Relaxed structures from a DFT study of an O vacancy holding one H in amorphous In-Zn oxide (In:Zn = 5:1)

They can include metastable forms and reference structures, such as a clean host or a free molecule. Learned potentials proposed many of the starting structures, and made any amorphous part.

A periodic cell (HIn60O101Zn12, charge +1), relaxed in r2SCAN:
174
Lattice="13.2983 0 0 0 13.2983 0 0 0 13.2983" pbc="T T T"
O 5.941 11.176 0.071
Zn 6.303 13.107 0.23
In 12.51 5.32 0.27
In 0.753 11.711 0.312
In 6.796 5.412 0.439
In 4.135 7.428 0.38
In 7.976 10.421 0.405
O 0.784 0.605 0.546
O 0.474 3.679 0.56
In 11.016 8.988 0.684
O 3.258 2.644 0.795
O 8.61 8.343 0.805
O 2.965 12.157 0.809
In 10.148 13.025 0.852
O 0.553 6.826 0.976
O 13.005 9.865 0.963
O 2.918 8.926 1.116
O 10.086 10.882 1.263
O 3.319 5.488 1.368
Zn 10.09 3.899 1.589
O 5.834 7.083 1.638
O 11.553 1.2 1.67
O 6.087 0.934 1.805
In 5.08 2.687 1.917
O 8.8 5.538 1.863
In 1.867 3.737 2.102
O 6.075 4.511 2.245
O 11.636 4.948 2.308
O 8.94 2.694 2.539
H 10.77 8.124 2.464
O 0.833 11.792 2.519
In 0.105 0.509 2.649
Zn 10.438 6.477 2.591
In 7.409 8.021 2.624
O 7.649 10.143 2.651
In 1.291 7.202 2.8
Zn 2.843 11.883 2.778
O 9.231 13.074 2.776
Zn 4.661 5.878 2.856
Zn 13.06 10.233 2.95
In 7.523 1.062 3.241
O 0.874 2.296 3.282
In 9.555 11.017 3.308
O 3.618 3.156 3.425
In 7.807 4.422 3.42
O 1.094 5.21 3.548
In 10.502 1.478 3.572
O 3.109 7.323 3.74
O 0.146 8.551 3.825
O 4.204 10.932 3.837
O 3.016 0.089 3.943
O 11.901 13.21 3.95
O 11.409 10.354 4.129
O 7.666 6.674 4.23
O 6.535 2.75 4.31
In 12.397 4.646 4.316
O 5.851 8.672 4.381
O 6.64 12.82 4.442
In 6.494 10.669 4.464
O 11.027 6.337 4.578
In 3.766 9.07 4.65
In 2.257 1.81 4.79
O 11.412 2.894 4.783
O 4.731 5.521 4.806
O 8.823 1.384 4.944
In 11.7 8.352 4.994
In 2.537 5.498 5.08
In 4.625 12.837 5.135
In 4.768 3.431 5.23
O 8.56 10.96 5.164
O 8.62 4.391 5.283
Zn 6.045 6.964 5.37
In 11.958 11.992 5.566
In 9.162 6.275 5.776
O 4.235 1.421 5.984
O 2.651 3.613 5.981
In 8.369 12.981 5.97
O 0.698 1.28 6.121
O 9.843 8.267 6.069
In 7.712 2.771 6.223
O 13.281 4.765 6.242
O 5.5 11.382 6.415
O 10.633 0.136 6.527
O 0.391 11.431 6.525
O 2.046 6.729 6.558
In 11.101 2.182 6.69
O 3.471 9.216 6.663
Zn 9.199 10.037 6.843
O 12.525 8.151 6.921
O 5.822 3.623 7.113
O 11.054 10.774 7.118
O 7.059 0.951 7.294
In 0.929 3.11 7.306
O 5.723 7.095 7.261
O 9.335 2.913 7.477
In 0.213 6.38 7.578
In 1.073 13.155 7.634
O 8.579 11.84 7.699
In 3.461 7.438 7.845
In 5.057 1.66 7.876
O 8.947 6.193 7.901
In 12.857 10.012 7.921
In 4.096 10.678 8.043
In 10.461 7.673 8.126
O 12.293 2.714 8.23
In 6.712 12.174 8.379
In 10.523 12.434 8.413
O 2.039 1.63 8.47
In 5.865 5.272 8.475
Zn 6.901 8.369 8.467
O 8.722 9.045 8.511
O 4.804 12.949 8.541
O 2.441 11.857 8.563
O 11.851 6.166 8.941
O 12.64 12.831 8.883
O 6.031 10.177 8.968
O 1.442 7.138 9.121
O 0.957 4.234 9.168
O 4.028 5.908 9.291
In 8.931 2.617 9.41
O 3.71 8.853 9.442
O 11.459 9.005 9.43
O 10.05 0.867 9.658
O 7.191 4.044 9.695
O 0.617 10.262 9.668
In 12.142 4.129 9.798
O 6.667 6.907 9.806
O 4.92 2.136 9.888
In 8.516 5.769 10.014
In 1.687 2.372 10.339
O 10.068 4.165 10.302
O 10.124 11.661 10.338
In 1.842 8.739 10.395
In 9.533 9.613 10.438
O 6.873 12.621 10.489
In 4.624 0.114 10.581
In 1.719 5.634 10.576
In 1.83 11.827 10.556
In 12.025 0.319 10.692
In 4.783 7.33 10.738
O 9.647 7.334 10.803
In 11.78 7.239 10.957
O 12.972 2.197 11.111
Zn 12.436 10.257 11.098
In 6.061 10.552 11.1
O 4.082 11.453 11.104
O 2.46 0.526 11.206
In 8.848 13.17 11.216
In 6.273 2.707 11.324
O 8.255 2.078 11.433
O 2.621 3.922 11.363
O 12.947 5.439 11.406
O 0.073 8.414 11.542
O 7.903 9.896 11.677
O 13.225 12.062 11.67
O 2.659 7.198 11.803
O 10.909 9.581 12.047
Zn 9.424 3.633 12.114
O 4.977 8.876 12.185
O 1.922 10.325 12.226
O 8.287 5.3 12.289
O 10.842 0.578 12.395
O 5.125 6.023 12.425
O 5.04 0.885 12.479
Zn 9.208 6.988 12.786
In 3.819 4.382 12.9
O 5.791 3.551 13.124
In 3.898 10.525 13.128
In 12.495 2.101 13.238
O 10.977 3.658 13.195
O 11.15 6.944 13.187
O 8.273 12.64 13.206
In 2.941 0.788 13.253
In 1.132 8.524 13.288

A periodic cell (HIn60O101Zn12, charge +1), relaxed in HSE06:
174
Lattice="13.2983 0 0 0 13.2983 0 0 0 13.2983" pbc="T T T"
O 5.942 11.138 0.079
Zn 6.293 13.081 0.247
In 12.511 5.322 0.282
In 0.769 11.695 0.313
In 6.778 5.388 0.422
In 4.144 7.41 0.361
In 7.971 10.407 0.401
O 0.776 0.582 0.547
O 0.457 3.677 0.586
In 11.027 8.996 0.679
O 3.248 2.625 0.78
O 8.575 8.337 0.811
O 2.947 12.122 0.817
In 10.13 13.011 0.86
O 0.569 6.825 0.975
O 13.017 9.858 0.95
O 2.943 8.909 1.072
O 3.33 5.456 1.347
O 10.072 10.871 1.269
Zn 10.107 3.905 1.614
O 5.832 7.043 1.626
O 11.549 1.177 1.668
O 6.127 0.947 1.81
In 5.068 2.654 1.881
O 8.806 5.514 1.874
In 1.872 3.709 2.104
O 6.101 4.453 2.207
O 11.651 4.968 2.325
H 10.761 8.156 2.453
O 0.82 11.789 2.52
In 0.093 0.493 2.639
O 8.963 2.688 2.569
Zn 10.429 6.483 2.588
In 7.376 8.027 2.614
O 7.638 10.138 2.656
Zn 4.667 5.802 2.82
In 1.249 7.179 2.818
Zn 2.841 11.89 2.797
O 9.236 13.066 2.783
Zn 13.038 10.234 2.944
In 7.532 1.068 3.257
O 0.918 2.244 3.264
In 9.53 11.01 3.311
O 3.644 3.133 3.407
In 7.812 4.409 3.415
In 10.508 1.471 3.579
O 1.097 5.189 3.554
O 3.05 7.343 3.761
O 0.097 8.537 3.803
O 4.202 10.922 3.852
O 3.023 0.072 3.994
O 11.918 13.239 3.979
O 11.388 10.374 4.138
O 7.679 6.705 4.216
O 6.549 2.752 4.328
In 12.384 4.67 4.339
O 5.834 8.681 4.364
O 6.629 12.821 4.442
In 6.471 10.675 4.453
O 11.019 6.358 4.584
In 3.759 9.066 4.65
In 2.255 1.798 4.804
O 11.411 2.907 4.779
O 4.719 5.507 4.769
O 8.829 1.368 4.951
In 11.691 8.371 5.004
In 2.539 5.501 5.076
In 4.766 3.418 5.222
O 8.533 10.966 5.163
In 4.633 12.85 5.163
O 8.57 4.429 5.295
Zn 6.037 6.962 5.336
In 11.944 12.008 5.577
In 9.16 6.298 5.768
O 4.246 1.43 6.01
O 2.642 3.611 5.954
In 8.34 12.979 5.972
O 0.715 1.298 6.147
O 9.857 8.276 6.083
In 7.714 2.776 6.217
O 13.288 4.796 6.25
O 5.484 11.398 6.427
O 10.638 0.147 6.543
O 0.366 11.461 6.546
O 2.074 6.71 6.572
In 11.095 2.185 6.677
O 3.494 9.21 6.662
Zn 9.2 10.056 6.848
O 12.545 8.188 6.916
O 5.822 3.63 7.105
O 11.049 10.797 7.13
O 5.749 7.098 7.234
O 7.06 0.958 7.277
In 0.923 3.124 7.316
O 9.33 2.899 7.467
In 0.227 6.421 7.565
O 8.565 11.864 7.7
In 1.056 13.17 7.66
In 3.48 7.439 7.842
In 5.1 1.662 7.885
O 8.987 6.211 7.892
In 12.849 10.041 7.929
In 4.091 10.679 8.039
In 10.471 7.7 8.125
O 12.265 2.768 8.204
In 5.887 5.297 8.432
In 6.71 12.173 8.405
In 10.512 12.451 8.421
O 1.975 1.642 8.503
Zn 6.904 8.386 8.472
O 8.73 9.058 8.521
O 2.451 11.871 8.56
O 4.825 12.975 8.577
O 11.87 6.21 8.935
O 12.623 12.833 8.903
O 6.018 10.189 8.974
O 1.454 7.113 9.126
O 0.934 4.226 9.192
O 4.072 5.917 9.257
In 8.994 2.628 9.404
O 3.707 8.842 9.432
O 11.458 9.02 9.431
O 7.227 4.085 9.649
O 10.054 0.865 9.675
O 0.643 10.249 9.654
In 12.131 4.186 9.752
O 6.674 6.913 9.792
O 4.981 2.13 9.9
In 8.528 5.799 9.99
O 10.079 4.195 10.289
O 10.103 11.667 10.333
In 1.645 2.362 10.368
In 1.848 8.721 10.382
In 9.54 9.627 10.443
O 6.886 12.613 10.504
In 4.65 0.129 10.616
In 1.671 5.631 10.599
In 1.857 11.815 10.554
In 12.026 0.285 10.724
In 4.782 7.312 10.725
O 9.655 7.334 10.811
In 11.772 7.26 10.971
O 12.963 2.15 11.148
Zn 12.467 10.243 11.102
In 6.064 10.546 11.107
O 4.097 11.455 11.107
O 2.458 0.518 11.202
In 6.337 2.832 11.24
In 8.849 13.176 11.226
O 8.27 2.112 11.398
O 2.592 3.925 11.361
O 12.915 5.448 11.411
O 0.09 8.398 11.539
O 7.908 9.899 11.675
O 13.246 12.04 11.674
O 2.656 7.18 11.783
O 10.925 9.558 12.039
Zn 9.448 3.665 12.105
O 4.976 8.858 12.159
O 1.932 10.311 12.211
O 8.272 5.303 12.29
O 10.82 0.536 12.403
O 5.113 6.006 12.412
O 4.972 0.807 12.543
Zn 9.205 6.992 12.794
In 3.808 4.358 12.881
O 5.775 3.538 13.06
In 3.9 10.511 13.113
O 10.979 3.651 13.214
O 11.15 6.948 13.205
O 8.269 12.628 13.206
In 2.923 0.755 13.252
In 12.493 2.098 13.253
In 1.147 8.515 13.282

A periodic cell (In60O102Zn12), relaxed in r2SCAN:
174
Lattice="13.2983 0 0 0 13.2983 0 0 0 13.2983" pbc="T T T"
O 5.93 11.21 0.056
Zn 6.295 13.136 0.211
In 12.522 5.33 0.269
In 0.742 11.711 0.314
In 6.819 5.417 0.445
In 7.942 10.436 0.382
O 0.782 0.619 0.548
In 4.264 7.497 0.453
O 0.476 3.684 0.567
O 8.606 8.36 0.58
In 10.956 8.983 0.732
O 3.26 2.674 0.801
O 2.962 12.178 0.797
In 10.126 13.041 0.868
O 0.606 6.805 0.961
O 12.999 9.856 0.95
O 2.948 8.947 1.097
O 10.059 10.912 1.187
O 3.368 5.544 1.402
Zn 10.1 3.901 1.604
O 11.551 1.207 1.679
O 5.974 7.116 1.679
O 6.088 0.946 1.794
In 5.078 2.696 1.934
O 8.754 5.579 1.875
In 1.875 3.759 2.11
O 6.074 4.51 2.247
O 11.654 4.926 2.322
O 8.946 2.699 2.539
In 7.841 7.88 2.512
O 0.833 11.806 2.507
In 0.126 0.537 2.646
O 7.652 10.044 2.602
Zn 10.496 6.439 2.657
In 1.321 7.208 2.793
O 10.302 8.358 2.788
Zn 2.839 11.887 2.763
O 9.265 13.02 2.812
Zn 4.745 5.95 2.875
Zn 13.079 10.234 2.94
In 7.539 1.018 3.218
O 0.869 2.336 3.3
In 9.593 10.828 3.259
O 3.612 3.164 3.432
In 7.79 4.404 3.431
In 10.508 1.465 3.589
O 1.112 5.222 3.553
O 3.127 7.353 3.751
O 0.11 8.526 3.773
O 4.176 10.938 3.831
O 3.023 0.116 3.902
O 11.992 0.031 4.027
O 7.676 6.676 4.247
O 11.487 10.475 4.155
O 6.518 2.707 4.285
In 12.433 4.617 4.34
In 6.512 10.614 4.399
O 6.641 12.765 4.399
O 5.771 8.714 4.583
O 11.048 6.244 4.666
In 3.728 9.102 4.722
In 2.266 1.82 4.794
O 11.37 2.915 4.804
O 4.76 5.523 4.807
In 11.564 8.361 4.827
O 8.807 1.359 4.932
In 2.575 5.507 5.067
O 8.572 10.915 5.123
In 4.628 12.821 5.101
In 4.779 3.431 5.224
O 8.547 4.369 5.309
Zn 6.069 6.984 5.376
In 11.973 12.027 5.576
In 9.163 6.24 5.779
In 8.382 12.926 5.92
O 4.227 1.408 5.962
O 2.68 3.629 5.99
O 0.722 1.309 6.144
O 9.804 8.255 6.058
In 7.692 2.72 6.223
O 0.031 4.761 6.253
O 5.471 11.405 6.426
O 10.62 0.141 6.532
O 2.068 6.75 6.53
O 0.402 11.461 6.545
In 11.104 2.18 6.706
O 3.349 9.267 6.719
O 12.482 8.175 6.816
Zn 9.197 10.025 6.832
O 5.806 3.608 7.119
O 11.05 10.787 7.125
O 7.02 0.917 7.252
In 0.959 3.13 7.326
O 5.696 7.089 7.28
O 9.317 2.883 7.478
In 0.201 6.447 7.502
O 8.573 11.83 7.681
In 1.074 13.181 7.654
In 5.01 1.66 7.867
O 8.956 6.177 7.9
In 3.456 7.455 7.853
In 12.86 9.989 7.874
In 4.081 10.711 8.048
In 10.47 7.672 8.082
O 12.302 2.736 8.23
In 6.693 12.195 8.333
In 10.519 12.427 8.415
O 2.074 1.651 8.489
In 5.84 5.268 8.479
Zn 6.89 8.372 8.471
O 8.719 9.035 8.514
O 4.781 12.963 8.548
O 2.429 11.885 8.591
O 11.874 6.181 8.902
O 6.025 10.191 8.948
O 12.633 12.882 8.887
O 1.433 7.158 9.081
O 0.973 4.219 9.206
O 4.007 5.911 9.306
In 8.92 2.611 9.414
O 11.467 8.991 9.395
O 3.722 8.865 9.456
O 10.024 0.853 9.661
O 7.18 4.045 9.686
O 0.592 10.275 9.65
In 12.143 4.168 9.779
O 6.657 6.907 9.815
O 4.91 2.155 9.882
In 8.511 5.758 9.99
O 10.07 4.155 10.29
In 1.686 2.397 10.361
In 1.839 8.757 10.367
In 9.55 9.604 10.427
O 10.171 11.656 10.357
O 6.863 12.654 10.453
In 4.606 0.136 10.577
In 1.734 5.66 10.556
In 1.803 11.841 10.566
In 12.005 0.331 10.701
In 4.767 7.342 10.756
O 9.668 7.304 10.771
In 11.791 7.286 10.946
O 12.969 2.202 11.124
Zn 12.431 10.267 11.1
In 6.055 10.583 11.067
O 4.077 11.469 11.094
O 2.448 0.541 11.217
In 8.833 13.148 11.212
In 6.259 2.72 11.326
O 8.242 2.081 11.43
O 2.623 3.953 11.393
O 12.931 5.474 11.398
O 0.106 8.417 11.532
O 7.927 10.027 11.625
O 13.205 12.068 11.678
O 2.674 7.217 11.768
O 10.947 9.46 12.018
Zn 9.43 3.613 12.106
O 5.008 8.906 12.186
O 1.917 10.344 12.224
O 8.294 5.271 12.274
O 10.831 0.595 12.408
O 5.028 0.914 12.471
O 5.147 6.069 12.457
Zn 9.256 6.94 12.723
In 3.818 4.445 12.926
O 5.782 3.578 13.119
In 3.896 10.551 13.11
In 12.485 2.108 13.243
O 10.972 3.671 13.202
O 8.251 12.687 13.207
In 2.932 0.817 13.26
O 11.149 6.933 13.286
In 1.155 8.518 13.281
